Relaxed surfaces of Al5AsP4 (Cmc21)

Miller indices refer to the conventional cell with roughly a = 19.4 Å, b = 6.7 Å, c = 6.4 Å. A slab's termination, or an adsorbate's site, needn't be the most stable one. Unless it was free, the lattice is the bulk crystal's, which may come from another functional.

A (100) slab (20 Al, 4 As and 16 P atoms), relaxed in r2SCAN with the first 16 atoms held:
40
Lattice="6.3987 0 0 0 6.7429 0 0 0 31.4089" pbc="T T F"
P 0.773 2.253 12.735
Al 3.153 2.267 12.707
P 3.972 4.489 12.735
Al 6.352 4.476 12.707
As 3.977 1.141 14.715
Al 0.025 1.183 14.715
As 0.777 5.601 14.715
Al 3.225 5.56 14.715
P 0.773 2.253 16.694
Al 3.153 2.267 16.723
P 3.972 4.489 16.694
Al 6.352 4.476 16.723
P 3.966 1.118 18.631
Al 6.356 1.116 18.611
P 0.767 5.624 18.631
Al 3.156 5.627 18.611
P 3.925 1.201 6.816
P 0.726 5.542 6.816
Al 6.106 0.769 7.407
Al 2.907 5.974 7.407
Al 3.173 2.224 8.803
Al 6.372 4.519 8.803
P 0.762 2.261 8.88
P 3.961 4.482 8.88
P 3.956 1.129 10.788
Al 6.352 1.117 10.827
P 0.757 5.614 10.788
Al 3.153 5.626 10.827
Al 3.15 2.259 20.536
Al 6.349 4.484 20.536
P 0.754 2.238 20.554
P 3.953 4.505 20.554
P 3.962 1.119 22.47
Al 6.365 1.133 22.534
P 0.762 5.624 22.47
Al 3.165 5.609 22.534
Al 2.943 2.571 24.004
Al 6.143 4.172 24.004
As 0.702 2.089 24.674
As 3.901 4.654 24.674

A (100) slab (20 Al, 4 As and 16 P atoms), relaxed in r2SCAN:
40
Lattice="6.3987 0 0 0 6.7429 0 0 0 31.4871" pbc="T T F"
P 0.758 2.173 6.825
P 3.958 4.57 6.825
Al 2.928 2.616 7.447
Al 6.128 4.127 7.447
Al 6.395 1.129 8.791
Al 3.196 5.614 8.791
P 3.998 1.109 8.895
P 0.798 5.634 8.895
As 0.798 2.22 10.86
Al 3.254 2.185 10.896
As 3.997 4.523 10.86
Al 0.054 4.558 10.896
P 4.002 1.114 12.867
Al 6.383 1.11 12.879
P 0.803 5.629 12.867
Al 3.184 5.633 12.879
P 0.795 2.253 14.791
Al 3.183 2.256 14.777
P 3.994 4.489 14.791
Al 6.382 4.486 14.777
P 3.994 1.118 16.696
Al 6.382 1.115 16.71
P 0.795 5.625 16.696
Al 3.183 5.628 16.71
P 0.803 2.258 18.62
Al 3.184 2.261 18.609
P 4.002 4.485 18.62
Al 6.383 4.481 18.609
Al 0.054 1.187 20.591
As 3.997 1.151 20.628
As 0.798 5.592 20.628
Al 3.254 5.556 20.591
P 0.798 2.262 22.592
P 3.998 4.481 22.592
Al 3.196 2.243 22.697
Al 6.395 4.5 22.697
Al 6.128 0.756 24.04
Al 2.928 5.987 24.04
P 3.958 1.198 24.662
P 0.758 5.545 24.662

A (110) slab (20 Al, 4 As and 16 P atoms), relaxed in r2SCAN with the first 16 atoms held:
40
Lattice="6.3987 0 0 0 10.3015 0 0 0 25.8095" pbc="T T F"
P 3.972 8.797 10.771
Al 6.352 8.766 10.768
Al 3.225 0.716 11.135
As 0.777 0.73 11.174
P 3.966 5.17 12.028
Al 6.356 5.15 12.033
P 0.767 7.338 12.478
Al 3.156 7.358 12.473
As 3.977 1.477 13.332
Al 0.025 1.491 13.371
P 0.773 3.711 13.735
Al 3.153 3.743 13.738
P 3.966 8.07 14.592
Al 6.356 8.089 14.583
P 0.773 10.272 15.03
Al 3.153 10.249 15.052
As 3.902 9.457 6.723
P 0.731 1.583 7.247
Al 6.127 9.833 7.478
Al 2.912 1.061 7.755
P 3.887 5.814 8.063
Al 3.241 8.009 8.61
P 0.803 8.07 8.626
Al 6.046 6.045 8.684
Al 6.367 2.224 9.378
P 3.97 2.255 9.473
P 0.773 4.415 9.909
Al 3.183 4.493 9.862
P 3.976 4.437 15.862
Al 6.383 4.369 15.9
P 0.768 6.604 16.266
Al 3.177 6.638 16.35
Al 2.883 2.775 17.085
Al 0.044 0.738 17.201
P 4.001 0.719 17.168
As 0.665 3.026 17.818
Al 6.118 7.792 17.993
Al 2.887 9.287 18.309
P 3.935 7.258 18.491
P 0.718 9.608 18.964

A (010) slab (40 Al, 8 As and 32 P atoms), relaxed in r2SCAN:
80
Lattice="6.3987 0 0 0 19.4683 0 0 0 25.196" pbc="T T F"
As 3.88 9.734 6.713
P 3.907 1.981 6.794
P 3.905 5.817 6.828
P 3.905 13.651 6.828
P 3.907 17.488 6.794
Al 6.044 2.005 7.476
Al 6.049 5.844 7.503
Al 6.08 9.734 7.507
Al 6.049 13.624 7.503
Al 6.044 17.463 7.476
Al 3.359 0 7.946
As 0.863 0 8.05
Al 3.278 3.89 8.031
Al 3.274 7.746 8.02
Al 3.274 11.722 8.02
Al 3.278 15.578 8.031
P 0.83 3.918 8.121
P 0.832 7.774 8.1
P 0.832 11.694 8.1
P 0.83 15.55 8.121
As 4.019 0 10.337
P 4.007 3.913 10.332
P 4.01 7.763 10.311
P 4.01 11.705 10.311
P 4.007 15.555 10.332
Al 0.068 0 10.418
Al 6.396 3.897 10.389
Al 6.39 7.734 10.361
Al 6.39 11.734 10.361
Al 6.396 15.572 10.389
Al 3.286 9.734 11.395
P 0.833 1.972 11.485
Al 3.218 2.002 11.481
P 0.822 5.826 11.492
Al 3.218 5.845 11.458
As 0.835 9.734 11.471
P 0.822 13.642 11.492
Al 3.218 13.624 11.458
P 0.833 17.497 11.485
Al 3.218 17.467 11.481
Al 0.019 2.002 13.715
P 4.032 1.972 13.711
Al 0.018 5.845 13.738
P 4.021 5.826 13.704
As 4.035 9.734 13.726
Al 0.018 13.624 13.738
P 4.021 13.642 13.704
Al 0.019 17.467 13.715
P 4.032 17.497 13.711
Al 0.087 9.734 13.801
Al 3.267 0 14.778
Al 3.197 3.897 14.807
Al 3.191 7.734 14.835
Al 3.191 11.734 14.835
Al 3.197 15.572 14.807
As 0.819 0 14.859
P 0.807 3.913 14.864
P 0.811 7.763 14.885
P 0.811 11.705 14.885
P 0.807 15.555 14.864
As 4.062 0 17.146
P 4.029 3.918 17.075
P 4.031 7.774 17.096
P 4.031 11.694 17.096
P 4.029 15.55 17.075
Al 0.16 0 17.25
Al 0.078 3.89 17.165
Al 0.075 7.746 17.176
Al 0.075 11.722 17.176
Al 0.078 15.578 17.165
Al 2.845 2.005 17.72
Al 2.85 5.844 17.693
Al 2.88 9.734 17.689
Al 2.85 13.624 17.693
Al 2.845 17.463 17.72
P 0.708 1.981 18.402
P 0.706 5.817 18.368
P 0.706 13.651 18.368
P 0.708 17.488 18.402
As 0.681 9.734 18.483

A (510) slab (40 Al, 8 As and 32 P atoms), relaxed in r2SCAN:
80
Lattice="6.3987 0 0 0 19.466 0 0 0 25.2465" pbc="T T F"
As 0.67 15.545 6.714
P 0.706 0.017 6.799
P 0.713 3.922 6.825
P 0.705 7.796 6.877
P 0.708 11.66 6.874
Al 2.845 0.055 7.474
Al 2.847 3.915 7.532
Al 2.854 7.798 7.537
Al 2.876 15.508 7.477
Al 2.848 11.66 7.563
Al 0.071 1.962 7.966
Al 0.079 5.843 8.039
Al 0.157 17.55 8.036
P 4.036 1.971 8.088
P 4.03 5.856 8.104
Al 0.081 9.731 8.067
Al 0.076 13.587 8.07
As 4.053 17.524 8.104
P 4.03 9.728 8.156
P 4.031 13.589 8.16
As 0.815 1.93 10.332
P 0.814 5.864 10.333
Al 3.265 1.896 10.375
Al 3.193 5.892 10.369
Al 3.195 9.75 10.427
P 0.808 9.754 10.361
P 0.806 13.623 10.368
Al 3.195 13.626 10.424
P 0.813 17.495 10.356
Al 3.193 17.498 10.446
Al 0.016 7.8 11.428
Al 0.092 3.941 11.507
As 4.037 3.91 11.512
P 4.031 7.801 11.482
Al 0.02 11.685 11.49
P 4.023 11.691 11.51
Al 0.019 15.564 11.478
P 4.022 15.558 11.525
Al 0.016 19.409 11.501
P 4.029 19.434 11.518
Al 3.291 7.738 13.74
As 0.838 7.769 13.734
P 0.829 11.71 13.728
Al 3.215 11.736 13.745
P 0.823 15.587 13.722
P 0.824 19.453 13.736
P 0.831 3.877 13.764
Al 3.215 3.878 13.818
Al 3.219 15.58 13.769
Al 3.22 19.46 13.757
Al 6.395 1.929 14.819
Al 6.392 13.647 14.8
Al 6.395 17.518 14.822
P 4.007 1.924 14.885
P 4.013 5.815 14.914
Al 6.393 5.787 14.878
As 4.014 9.749 14.914
Al 0.066 9.782 14.872
P 4.013 13.649 14.89
P 4.005 17.522 14.878
P 0.831 1.95 17.09
P 0.831 5.823 17.142
As 0.854 13.62 17.142
P 0.832 17.555 17.086
Al 3.28 1.947 17.179
Al 3.278 5.836 17.207
P 0.837 9.707 17.159
Al 3.356 13.595 17.21
Al 3.275 17.558 17.176
Al 3.271 9.717 17.281
Al 6.047 0.019 17.684
Al 6.053 3.88 17.71
Al 6.046 7.764 17.714
Al 6.044 11.624 17.772
Al 6.076 15.637 17.769
P 3.907 0.019 18.373
P 3.904 3.883 18.369
P 3.912 7.757 18.421
P 3.905 11.662 18.448
As 3.869 15.599 18.532

A (310) slab (30 Al, 6 As and 24 P atoms), relaxed in r2SCAN:
60
Lattice="6.3987 0 0 0 14.0376 0 0 0 27.6974" pbc="T T F"
P 0.75 0.615 6.835
As 3.955 12.247 7.439
Al 2.915 0.356 7.521
P 0.72 4.39 7.747
Al 6.191 12.909 7.977
Al 0.067 2.236 8.417
Al 2.852 4.19 8.441
P 4.034 2.173 8.519
P 0.726 8.114 8.703
Al 0.081 5.95 9.392
Al 2.882 7.972 9.355
P 4.035 5.938 9.461
Al 3.202 11.855 9.741
P 0.801 11.829 9.805
Al 0.02 9.627 10.345
P 4.008 9.708 10.429
As 0.813 1.599 10.703
Al 3.271 1.558 10.725
Al 0.002 13.426 11.389
P 4.012 13.435 11.353
P 0.813 5.426 11.626
Al 3.195 5.445 11.672
As 4.034 3.244 12.319
Al 0.09 3.277 12.322
P 0.802 9.209 12.574
Al 3.191 9.203 12.62
Al 0.009 7.051 13.146
P 4.023 7.05 13.198
Al 3.204 12.967 13.537
P 0.814 12.934 13.555
P 4.014 10.82 14.143
Al 0.004 10.787 14.16
P 0.824 2.667 14.499
Al 3.208 2.666 14.551
P 4.002 0.508 15.124
Al 6.39 0.514 15.077
Al 3.29 6.44 15.375
As 0.835 6.473 15.379
Al 6.394 4.271 16.025
P 4.013 4.291 16.071
P 0.813 10.319 16.344
Al 3.202 10.328 16.309
As 4.012 8.118 16.995
Al 0.071 8.159 16.972
P 0.809 0.009 17.268
Al 3.219 0.09 17.352
P 4.001 11.926 17.892
Al 0.003 11.9 17.957
P 0.836 3.779 18.236
Al 6.081 1.745 18.343
Al 3.28 3.767 18.306
P 3.925 1.603 18.995
P 0.835 7.544 19.178
Al 6.052 5.526 19.256
Al 3.266 7.481 19.28
Al 2.992 10.845 19.721
P 3.919 5.327 19.951
Al 6.115 9.361 20.177
As 0.756 11.507 20.258
P 3.949 9.102 20.862

A (530) slab (60 Al, 12 As and 48 P atoms), relaxed in r2SCAN:
120
Lattice="6.3987 0 0 0 33.7188 0 0 0 23.7552" pbc="T T F"
As 0.753 31.582 6.731
As 3.963 8.851 6.777
P 0.775 11.329 6.849
P 3.972 22.44 6.828
P 3.973 2.206 6.87
P 0.778 4.596 6.907
P 3.976 15.626 6.892
P 0.776 18.029 6.87
P 0.781 24.868 6.89
P 3.977 29.069 6.878
Al 2.953 10.91 7.445
Al 6.141 22.895 7.42
Al 2.987 31.07 7.393
Al 6.153 2.623 7.472
Al 2.96 4.166 7.492
Al 6.197 9.344 7.47
Al 6.158 16.067 7.474
Al 2.953 17.594 7.472
Al 2.949 24.389 7.493
Al 6.148 29.539 7.463
Al 0.017 12.36 8.823
Al 3.291 21.361 8.806
P 0.819 1.141 8.944
Al 3.216 1.217 8.868
Al 0.025 5.602 8.899
Al 3.22 7.869 8.902
P 4.02 12.38 8.927
Al 3.222 14.631 8.891
Al 0.016 19.017 8.869
P 4.016 19.091 8.933
As 0.826 21.337 8.921
Al 0.023 25.841 8.897
Al 3.221 28.115 8.894
Al 0.093 32.582 8.877
As 4.024 32.614 8.943
P 4.016 5.624 8.992
P 0.818 7.848 8.968
P 0.814 14.601 8.967
P 4.014 25.868 8.975
P 0.813 28.092 8.975
Al 0.006 2.282 10.887
P 4.016 2.268 10.868
P 0.812 4.524 10.894
Al 0.005 8.921 10.938
P 4.018 8.958 10.878
As 0.823 11.231 10.866
Al 3.279 11.218 10.88
Al 0.008 15.721 10.93
P 4.01 15.749 10.868
P 0.81 17.969 10.874
Al 3.209 17.997 10.911
As 4.021 22.478 10.887
P 0.817 24.766 10.889
Al 3.204 24.792 10.948
Al 0.01 29.213 10.927
P 4.012 29.197 10.886
P 0.818 31.453 10.866
Al 3.209 4.512 10.954
Al 0.078 22.503 10.968
Al 3.205 31.435 10.952
Al 3.277 1.099 12.788
Al 0.01 5.606 12.844
Al 3.208 7.882 12.825
Al 3.205 14.682 12.817
Al 0.009 19.091 12.802
Al 0.005 25.887 12.803
Al 3.209 28.108 12.828
Al 0.005 32.53 12.807
As 0.822 1.124 12.869
P 4.01 5.634 12.881
P 0.811 7.854 12.888
Al 0.08 12.385 12.875
As 4.022 12.371 12.889
P 0.819 14.645 12.877
P 4.011 19.079 12.862
P 0.816 21.334 12.887
Al 3.205 21.321 12.868
P 4.018 25.868 12.889
P 0.813 28.125 12.869
P 4.017 32.555 12.866
As 4.026 2.266 14.834
P 0.816 4.512 14.822
P 4.014 9.002 14.788
P 0.82 11.223 14.828
P 4.018 15.755 14.787
P 0.816 17.979 14.763
P 4.018 22.462 14.812
As 0.824 24.708 14.813
P 4.013 29.23 14.78
P 0.814 31.453 14.78
Al 0.091 2.242 14.95
Al 3.215 4.586 14.886
Al 0.023 8.972 14.864
Al 3.216 11.243 14.932
Al 0.02 15.734 14.853
Al 3.224 18.001 14.857
Al 0.017 22.386 14.887
Al 3.293 24.739 14.878
Al 0.022 29.207 14.862
Al 3.223 31.481 14.858
Al 2.941 0.708 16.335
Al 6.153 6.009 16.283
Al 2.958 7.536 16.281
Al 6.153 12.693 16.311
Al 2.998 14.259 16.285
Al 6.159 19.437 16.264
Al 2.954 20.98 16.284
Al 2.949 27.782 16.292
Al 6.148 32.933 16.263
Al 6.186 26.252 16.362
P 3.977 19.007 16.848
P 0.772 1.163 16.928
P 3.976 5.574 16.885
P 0.777 7.977 16.863
P 3.975 12.274 16.906
P 0.774 21.397 16.885
P 0.778 28.253 16.877
P 3.98 32.454 16.865
As 0.763 14.752 16.978
As 3.952 25.74 17.024
